Relaxed point defects in SnS (Pnma)

Each is one defect in a periodic cell, named by the atoms that it adds and removes. Nearby atoms may have rearranged, and its site needn't be the most stable one. Unless it was free, the lattice is the bulk crystal's, which may come from another functional.

Na in place of one Sn atom (NaS24Sn23, charge -1), relaxed in r2SCAN+rVV10:
48
Lattice="0 -3.956 -8.8889 0 -11.868 0 -11.1759 0 -4.4445" pbc="T T T"
Na -9.849 -14.863 -12.802
Sn -9.812 -10.903 -12.654
Sn -9.798 -6.912 -12.655
S -9.606 -12.824 -10.932
S -9.548 -8.928 -10.896
S -9.592 -5.038 -10.915
Sn -7.056 -12.89 -10.596
Sn -7.055 -4.996 -10.562
Sn -6.938 -8.934 -10.484
S -3.98 -12.787 -9.035
S -3.968 -8.841 -9.004
S -3.974 -4.888 -9.023
S -7.203 -3.01 -8.802
S -7.162 -10.95 -8.744
S -7.208 -6.989 -8.731
Sn -9.781 -10.882 -8.284
Sn -9.799 -2.943 -8.295
Sn -9.838 -6.952 -8.248
Sn -4.23 -10.837 -7.254
Sn -4.202 -2.919 -7.256
Sn -4.252 -6.88 -7.25
S -1.559 -2.945 -6.854
S -1.601 -10.844 -6.806
S -1.615 -6.899 -6.82
S -9.547 -12.859 -6.486
S -9.507 -8.975 -6.467
S -9.571 -4.953 -6.537
Sn -6.928 -12.857 -6.054
Sn -6.92 -8.97 -6.058
Sn -6.965 -4.975 -6.093
Sn -1.305 -12.86 -5.065
Sn -1.33 -4.948 -5.08
Sn -1.357 -8.908 -5.022
S -3.939 -12.813 -4.589
S -3.971 -8.819 -4.579
S -3.967 -4.872 -4.592
S -7.087 -10.934 -4.336
S -7.188 -6.96 -4.323
S -7.18 -3.036 -4.311
Sn -4.342 -10.841 -2.873
Sn -4.258 -6.863 -2.824
Sn -4.256 -2.917 -2.832
S -1.655 -10.841 -2.392
S -1.616 -6.895 -2.378
S -1.624 -2.931 -2.363
Sn -1.396 -8.897 -0.627
Sn -1.336 -4.942 -0.607
Sn -1.386 -0.988 -0.619

Na in place of one Sn atom (NaS24Sn23, charge +1), relaxed in r2SCAN+rVV10:
48
Lattice="0 -3.956 -8.8889 0 -11.868 0 -11.1759 0 -4.4445" pbc="T T T"
Na -10.244 -14.483 -12.924
Sn -9.81 -10.832 -12.657
S -9.113 -4.694 -11.476
S -9.527 -8.833 -10.961
S -9.578 -12.757 -10.86
Sn -7.024 -12.948 -10.654
Sn -6.925 -8.963 -10.471
Sn -6.622 -5.07 -10.211
S -4.027 -12.768 -9.069
S -3.967 -8.819 -9.009
S -3.979 -4.892 -8.973
S -7.169 -10.972 -8.824
S -7.148 -2.977 -8.734
Sn -9.777 -10.911 -8.457
S -7.249 -7.218 -8.459
Sn -9.793 -2.954 -8.338
Sn -9.96 -6.975 -8.112
Sn -4.237 -10.822 -7.237
Sn -4.165 -6.907 -7.181
Sn -4.199 -2.869 -7.239
S -1.574 -2.933 -6.85
S -1.595 -10.819 -6.832
S -1.572 -6.859 -6.814
S -9.569 -12.888 -6.565
S -9.546 -4.951 -6.48
S -9.633 -9.001 -6.448
Sn -7.076 -8.865 -6.225
Sn -6.923 -4.99 -6.166
Sn -6.977 -12.875 -5.97
Sn -1.358 -12.834 -5.071
Sn -1.338 -8.899 -5.045
Sn -1.373 -4.914 -5.039
S -3.976 -12.774 -4.567
S -3.978 -8.869 -4.582
S -3.969 -4.879 -4.615
S -7.167 -6.964 -4.402
S -7.139 -3.073 -4.408
Sn -9.709 -2.985 -4.035
S -7.669 -11.543 -3.698
Sn -4.288 -6.885 -2.873
Sn -4.18 -10.826 -2.775
Sn -4.196 -2.933 -2.835
S -1.62 -10.829 -2.382
S -1.618 -6.839 -2.409
S -1.582 -2.932 -2.398
Sn -1.48 -8.799 -0.631
Sn -1.361 -4.925 -0.584
Sn -1.342 -1.009 -0.649

Na in place of one Sn atom (NaS24Sn23, charge -1), relaxed in HSE06:
48
Lattice="0 -3.956 -8.8889 0 -11.868 0 -11.1759 0 -4.4445" pbc="T T T"
Na -9.837 -14.867 -12.78
Sn -9.806 -10.9 -12.642
Sn -9.793 -6.918 -12.64
S -9.602 -12.807 -10.906
S -9.553 -8.932 -10.878
S -9.581 -5.062 -10.887
Sn -7.061 -12.896 -10.577
Sn -7.054 -4.998 -10.551
Sn -6.951 -8.939 -10.468
S -3.988 -12.782 -9.051
S -3.974 -8.835 -9.022
S -3.987 -4.886 -9.037
S -7.207 -3.02 -8.786
S -7.165 -10.955 -8.73
S -7.211 -6.991 -8.718
Sn -9.773 -10.876 -8.262
Sn -9.795 -2.947 -8.282
Sn -9.83 -6.964 -8.226
Sn -4.226 -10.834 -7.275
Sn -4.246 -6.875 -7.266
Sn -4.2 -2.918 -7.273
S -1.572 -2.944 -6.865
S -1.605 -10.838 -6.828
S -1.617 -6.895 -6.838
S -9.543 -12.865 -6.473
S -9.568 -4.957 -6.525
S -9.499 -8.979 -6.443
Sn -6.97 -4.98 -6.069
Sn -6.925 -12.862 -6.041
Sn -6.917 -8.969 -6.049
Sn -1.311 -12.855 -5.082
Sn -1.335 -4.945 -5.096
Sn -1.363 -8.905 -5.04
S -3.94 -12.812 -4.609
S -3.976 -8.812 -4.6
S -3.97 -4.868 -4.605
S -7.072 -10.933 -4.324
S -7.185 -6.97 -4.3
S -7.177 -3.037 -4.289
Sn -4.327 -10.839 -2.887
Sn -4.251 -6.86 -2.837
Sn -4.248 -2.912 -2.844
S -1.645 -10.837 -2.409
S -1.619 -6.887 -2.398
S -1.623 -2.931 -2.386
Sn -1.409 -8.888 -0.649
Sn -1.344 -4.937 -0.623
Sn -1.405 -0.99 -0.643

Na in place of one Sn atom (NaS24Sn23, atomic moments summing to 0.8 μB), relaxed in HSE06:
48
Lattice="0 -3.956 -8.8889 0 -11.868 0 -11.1759 0 -4.4445" pbc="T T T"
Na -9.849 -14.855 -12.756
Sn -9.806 -10.891 -12.646
Sn -9.799 -6.919 -12.638
S -9.607 -12.788 -10.892
S -9.561 -8.923 -10.887
S -9.59 -5.064 -10.89
Sn -7.074 -12.891 -10.565
Sn -6.958 -8.933 -10.463
Sn -7.059 -4.994 -10.548
S -3.99 -12.803 -9.049
S -3.974 -8.846 -9.036
S -3.998 -4.895 -9.042
S -7.19 -3.001 -8.783
S -7.153 -10.946 -8.72
S -7.203 -6.971 -8.714
Sn -9.777 -10.873 -8.264
Sn -9.794 -2.939 -8.284
Sn -9.834 -6.95 -8.233
Sn -4.213 -10.842 -7.278
Sn -4.231 -6.887 -7.274
Sn -4.199 -2.925 -7.277
S -1.575 -2.946 -6.865
S -1.593 -10.845 -6.827
S -1.605 -6.907 -6.85
S -9.562 -12.856 -6.479
S -9.509 -8.968 -6.453
S -9.573 -4.946 -6.517
Sn -6.978 -4.978 -6.056
Sn -6.96 -12.859 -6.032
Sn -6.932 -8.967 -6.048
Sn -1.315 -12.855 -5.087
Sn -1.339 -4.952 -5.101
Sn -1.366 -8.907 -5.046
S -3.939 -12.819 -4.618
S -3.979 -8.824 -4.61
S -3.976 -4.884 -4.604
S -7.077 -10.919 -4.318
S -7.169 -6.965 -4.297
S -7.165 -3.021 -4.277
Sn -4.302 -10.842 -2.895
Sn -4.24 -6.871 -2.842
Sn -4.228 -2.917 -2.844
S -1.631 -10.853 -2.413
S -1.612 -6.901 -2.399
S -1.608 -2.934 -2.38
Sn -1.409 -8.9 -0.646
Sn -1.342 -4.941 -0.631
Sn -1.411 -0.994 -0.635

Na in place of one Sn atom (NaS24Sn23, charge +1), relaxed in HSE06:
48
Lattice="0 -3.956 -8.8889 0 -11.868 0 -11.1759 0 -4.4445" pbc="T T T"
Na -10.248 -14.491 -12.896
Sn -9.797 -10.83 -12.636
S -9.086 -4.725 -11.467
S -9.53 -8.83 -10.942
S -9.582 -12.741 -10.838
Sn -7.038 -12.934 -10.627
Sn -6.941 -8.963 -10.451
Sn -6.611 -5.063 -10.194
S -4.034 -12.758 -9.091
S -3.975 -8.811 -9.031
S -3.975 -4.896 -8.979
S -7.17 -10.964 -8.798
S -7.144 -2.978 -8.722
Sn -9.767 -10.906 -8.433
S -7.245 -7.225 -8.441
Sn -9.784 -2.954 -8.318
Sn -9.952 -6.977 -8.089
Sn -4.236 -10.816 -7.255
Sn -4.199 -2.861 -7.256
Sn -4.154 -6.91 -7.196
S -1.594 -10.818 -6.853
S -1.589 -2.931 -6.86
S -1.566 -6.861 -6.831
S -9.575 -12.893 -6.549
S -9.546 -4.952 -6.466
S -9.622 -8.988 -6.439
Sn -7.071 -8.848 -6.228
Sn -6.93 -4.995 -6.158
Sn -6.993 -12.888 -5.952
Sn -1.365 -12.83 -5.091
Sn -1.347 -8.898 -5.065
Sn -1.4 -4.916 -5.056
S -3.977 -12.77 -4.591
S -3.974 -8.867 -4.594
S -3.978 -4.876 -4.635
S -7.16 -6.962 -4.39
S -7.141 -3.084 -4.394
Sn -9.701 -3.001 -4.016
S -7.674 -11.571 -3.669
Sn -4.281 -6.884 -2.879
Sn -4.181 -2.929 -2.859
Sn -4.157 -10.823 -2.789
S -1.614 -10.828 -2.399
S -1.618 -6.845 -2.43
S -1.579 -2.93 -2.422
Sn -1.353 -1.017 -0.666
Sn -1.493 -8.797 -0.649
Sn -1.374 -4.925 -0.607
